Relaxed surfaces of PISc4C2 (R-3m)

Miller indices refer to the conventional cell with roughly a = 3.5 Å, c = 38.5 Å. A slab's termination, or an adsorbate's site, needn't be the most stable one. Unless it was free, the lattice is the bulk crystal's, which may come from another functional.

A (0001) slab (4 C, 2 I, 2 P and 8 Sc atoms), relaxed in r2SCAN+rVV10:
16
Lattice="3.5497 0 0 0 6.1483 0 0 0 27.5814" pbc="T T F"
I 0 6.037 7.541
Sc 1.775 0.96 9.765
Sc 0 4.161 9.852
C 0 2.063 10.714
C 1.775 5.119 10.809
Sc 0 0.003 12.212
Sc 1.775 3.068 12.165
P 1.775 1.025 13.791
P 0 4.099 13.791
Sc 0 2.046 15.369
Sc 1.775 5.129 15.416
C 1.775 3.079 16.773
C 0 6.134 16.867
Sc 0 4.037 17.729
Sc 1.775 1.09 17.816
I 0 2.161 20.04

A (01-18) slab (8 C, 4 I, 4 P and 16 Sc atoms), relaxed in r2SCAN+rVV10:
32
Lattice="3.5497 0 0 0 15.1003 0 0 0 23.4858" pbc="T T F"
I 1.775 5.86 7.163
Sc 0 3.218 7.637
P 1.775 13.418 7.696
C 1.775 1.987 7.956
Sc 0 11.445 7.975
Sc 0 0.126 8.057
C 1.775 9.772 8.187
Sc 0 8.419 8.286
Sc 1.775 1.633 10.129
I 0 4.289 10.348
C 0 0.294 10.393
Sc 1.775 9.863 10.421
C 0 8.071 10.545
P 0 11.779 10.476
Sc 1.775 13.623 10.49
Sc 1.775 6.784 10.84
Sc 0 15.073 12.645
C 1.775 13.785 12.941
Sc 0 8.233 12.996
P 1.775 10.077 13.01
I 1.775 2.467 13.138
C 1.775 6.462 13.093
Sc 0 11.993 13.065
Sc 0 5.122 13.356
Sc 1.775 13.437 15.2
C 0 12.084 15.299
Sc 1.775 6.63 15.429
C 0 4.769 15.53
Sc 1.775 10.411 15.511
Sc 1.775 3.538 15.849
P 0 8.438 15.79
I 0 0.896 16.323

A (0 1 -1 11) slab (10 C, 5 I, 5 P and 20 Sc atoms), relaxed in r2SCAN+rVV10 with the first 13 atoms held:
40
Lattice="3.5497 0 0 1.7749 16.9668 0 0 0 25.7181" pbc="T T F"
P 3.55 2.671 10.897
Sc 1.775 4.549 11.195
Sc 1.775 7.689 11.244
C 3.55 6.294 11.375
I 3.55 10.133 12.045
C 3.55 13.972 12.716
Sc 1.775 12.577 12.847
Sc 1.775 15.717 12.896
P 1.775 0.628 13.194
Sc 3.55 2.506 13.492
Sc 3.55 5.646 13.541
C 1.775 4.252 13.673
I 1.775 8.091 14.343
I 3.55 14.692 7.104
Sc 1.775 16.682 8.262
C 1.775 1.159 8.418
Sc 3.55 2.738 8.39
P 1.775 4.76 8.422
Sc 3.55 6.49 8.998
Sc 3.55 9.613 9.099
C 1.775 8.334 9.186
I 1.775 12.095 9.297
Sc 3.55 14.623 10.456
C 1.775 15.965 10.473
Sc 1.775 0.784 10.603
C 1.775 11.973 15.016
Sc 3.55 10.616 15.066
Sc 3.55 13.745 15.165
P 1.775 15.56 15.478
Sc 1.775 0.492 15.752
Sc 1.775 3.657 15.821
C 3.55 2.301 15.963
C 3.55 9.919 17.149
Sc 1.775 8.66 17.227
I 3.55 5.973 17.332
Sc 1.775 11.777 17.343
C 1.775 0.222 18.027
P 3.55 13.501 17.976
Sc 1.775 15.464 17.976
Sc 3.55 1.512 18.052

A (11-29) slab (14 C, 7 I, 7 P and 28 Sc atoms), relaxed in r2SCAN+rVV10 with the first 21 atoms held:
56
Lattice="6.1483 0 0 -1.0247 13.7538 0 0 0 26.26" pbc="T T F"
C 0 8.902 11.188
Sc 4.099 0.103 11.343
I 1.025 5.159 11.541
Sc 4.099 10.216 11.739
C 2.049 1.416 11.894
Sc 0 2.297 12.264
P 2.049 11.693 12.359
Sc 5.124 7.335 12.455
C 3.074 8.215 12.824
Sc 0 13.169 12.979
I 4.099 4.472 13.178
Sc 1.025 9.529 13.376
C 5.124 0.729 13.531
Sc 3.074 1.609 13.901
P 5.124 11.005 13.996
Sc 2.049 6.648 14.091
C 0 7.528 14.461
Sc 3.074 12.482 14.616
I 1.025 3.785 14.814
Sc 4.099 8.841 15.012
C 2.049 0.042 15.167
P 2.778 12.754 6.943
I 0.991 7.013 7.492
Sc 1.767 9.918 7.613
Sc 3.76 1.394 8.24
C -0.078 10.283 8.366
Sc 4.28 11.472 8.628
C 2.024 2.551 8.921
P 1.914 12.943 8.962
Sc 0.236 3.61 9.117
Sc 5.129 8.622 9.192
I 4.083 5.798 9.468
C 3.039 9.661 9.524
Sc 1.071 0.795 9.874
C 5.149 2.098 10.127
Sc 0.939 10.871 10.239
Sc 3.111 3.033 10.667
Sc 2.047 8.051 10.721
P 5.095 12.445 10.769
Sc 0.014 0.913 15.551
Sc 5.099 5.897 15.596
P 2.054 10.264 15.644
C 3.047 6.817 16.204
Sc 0.055 11.782 16.187
Sc 0.92 8.151 16.508
I 4.159 3.132 16.861
C 4.16 13.086 16.853
Sc 3.095 0.369 17.119
Sc 1.802 5.299 17.226
C 0.001 6.338 17.39
P 5.088 9.687 17.665
Sc 2.983 11.296 17.682
Sc 4.371 7.344 18.025
C 1.151 12.485 18.038
Sc -0.662 13.134 18.664
I 1.148 2.157 18.941

A (01-12) slab (8 C, 4 I, 4 P and 16 Sc atoms), relaxed in r2SCAN+rVV10 with the first 12 atoms held:
32
Lattice="3.5497 0 0 0 12.8459 0 0 0 26.4039" pbc="T T F"
Sc 1.775 3.44 11.12
Sc 0 10.611 11.241
C 0 2.333 11.979
C 1.775 9.041 12.025
Sc 1.775 0.764 12.763
Sc 0 7.935 12.884
I 1.775 5.442 13.52
P 0 11.865 13.52
Sc 0 2.949 14.155
Sc 1.775 10.12 14.276
C 1.775 1.843 15.014
C 0 8.551 15.06
I 1.775 4.462 5.996
P 0 0.256 7.396
Sc 0 2.963 7.715
Sc 1.775 11.128 8.364
C 1.775 2.594 9.145
C 0 9.729 9.187
Sc 1.775 8.473 9.82
Sc 0 1.193 9.906
I 0 5.969 10.059
P 1.775 12.322 10.586
Sc 0 0.26 15.744
Sc 1.775 7.4 15.825
P 1.775 11.363 16.701
Sc 1.775 2.507 17.058
I 0 4.934 17.057
Sc 0 9.586 17.086
C 0 1.265 17.892
C 1.775 8.073 17.962
Sc 1.775 0.123 18.586
Sc 0 7.242 18.85
